Relaxed surfaces of Ti2V2C3 (C2/m)

Miller indices refer to the conventional cell with roughly a = 10.1 Å, b = 3.0 Å, c = 5.1 Å, beta = 103.8°. A slab's termination, or an adsorbate's site, needn't be the most stable one. Unless it was free, the lattice is the bulk crystal's, which may come from another functional.

A (31-1) slab with CTi2V2 beyond the crystal's formula (C28Ti20V20), relaxed in r2SCAN:
68
Lattice="6.772 0 0 -0.8832 10.3197 0 0 0 23.6617" pbc="T T F"
C 4.113 1.329 7.438
C 5.595 3.838 7.439
C 2.925 5.151 7.397
C 1.751 9.012 7.42
C 0.271 6.524 7.477
Ti 2.12 0.721 7.59
V 3.693 3.324 7.615
Ti 0.891 4.517 7.602
Ti 4.968 5.824 7.605
Ti 3.764 9.612 7.599
V 5.964 1.942 7.709
V 2.184 7.016 7.703
V -0.111 8.414 7.683
V 5.669 3.899 9.526
V 1.831 9.063 9.511
C 2.004 0.619 9.657
Ti 4.064 1.301 9.725
C 6.142 1.932 9.683
C 0.857 4.459 9.674
Ti 2.927 5.087 9.68
C 4.96 5.781 9.676
Ti 0.231 6.468 9.727
C 2.307 7.098 9.69
C 3.804 9.618 9.672
Ti 5.868 10.242 9.717
V 1.295 2.473 9.8
V 4.236 7.643 9.8
V 0.943 4.519 11.658
V 3.876 9.676 11.658
Ti 2.004 0.539 11.81
C 4.043 1.23 11.831
C 1.389 2.557 11.828
C 2.873 5.067 11.833
Ti 4.943 5.704 11.809
C 0.215 6.39 11.831
C 4.33 7.713 11.829
C 5.814 10.223 11.834
Ti 6.082 1.921 11.852
Ti 2.26 7.077 11.853
V 3.327 3.105 12.004
V -0.513 8.261 12.004
Ti 4.022 1.16 13.937
Ti 1.334 2.539 13.944
V 2.967 5.137 13.861
Ti 0.2 6.312 13.935
V -0.864 10.308 13.862
C 1.944 0.529 13.978
C 6.083 1.842 14.005
C 3.399 3.162 13.989
C 4.896 5.683 13.972
C 2.243 7 13.986
Ti 4.275 7.693 13.982
C -0.426 8.322 13.988
V 1.534 8.882 14.136
V 5.372 3.718 14.151
V 2.122 0.519 15.953
V 0.542 4.367 15.979
V 5.019 5.765 15.959
V 3.51 9.457 16.047
Ti 5.966 1.74 16.072
Ti 3.439 3.168 16.063
Ti 2.235 6.957 16.056
Ti -0.461 8.264 16.06
C 3.973 1.132 16.224
C 5.452 3.768 16.242
C 0.159 6.257 16.184
C 1.608 8.943 16.223
C 4.278 7.63 16.265

A (31-1) slab with Ti2 beyond the crystal's formula (C30Ti22V20), relaxed in r2SCAN:
72
Lattice="5.9408 0 0 -0.7718 11.7635 0 0 0 27.6927" pbc="T T F"
Ti 1.226 2.747 7.886
C 2.748 2.884 9.392
C -0.165 2.959 9.437
C 2.621 5.897 9.429
C 2.407 8.844 9.442
C 5.161 11.716 9.413
C 5.321 8.761 9.478
Ti 4.337 1.421 9.6
Ti 4.179 4.44 9.588
Ti 0.986 7.315 9.613
V 3.784 7.475 9.624
Ti 0.804 10.284 9.601
V 1.384 4.339 9.726
V 3.947 10.146 9.713
V 1.233 1.457 9.766
V 5.701 3.008 11.493
V 2.325 8.872 11.529
C 4.408 1.443 11.665
Ti 2.807 2.893 11.729
C 1.216 4.368 11.726
C 4.235 4.421 11.67
Ti 2.658 5.915 11.702
C 1.045 7.324 11.688
Ti -0.563 8.746 11.741
C 3.794 10.233 11.703
C 0.869 10.29 11.68
Ti -0.716 11.758 11.694
V -0.205 5.771 11.842
V 2.372 11.645 11.822
V 4.133 4.465 13.678
V 0.772 10.342 13.67
Ti 4.475 1.475 13.799
C 2.868 2.902 13.846
Ti 1.129 7.361 13.824
C -0.488 8.783 13.846
C -0.658 11.748 13.84
C 2.262 11.7 13.837
Ti 1.262 4.328 13.894
C -0.318 5.819 13.853
C 2.703 5.867 13.856
Ti 3.836 10.206 13.868
V 1.604 1.338 14.015
V 4.192 7.225 14.022
V 0.001 0.033 15.851
V 2.592 5.922 15.871
C 1.501 1.383 16.022
C 4.521 1.435 15.967
Ti 2.929 2.911 15.963
C 1.329 4.36 16.028
Ti -0.26 5.809 15.999
C 1.171 7.334 15.99
C 4.096 7.277 16.012
Ti -0.413 8.821 15.952
C 3.92 10.243 16.005
Ti 2.307 11.652 15.99
V 0.036 2.796 16.199
V 2.64 8.695 16.163
V 4.503 4.346 17.926
V 4.353 1.464 17.966
V 1.018 7.421 17.98
Ti 1.558 1.363 18.105
Ti 1.399 4.382 18.093
Ti 4.16 7.283 18.092
V 1.181 10.092 18.069
Ti 3.979 10.251 18.08
C -0.356 8.806 18.215
C -0.039 2.845 18.256
C 2.988 2.919 18.3
C -0.196 5.851 18.279
C 2.558 8.723 18.25
C 2.344 11.67 18.264
Ti 4.511 3.056 19.807
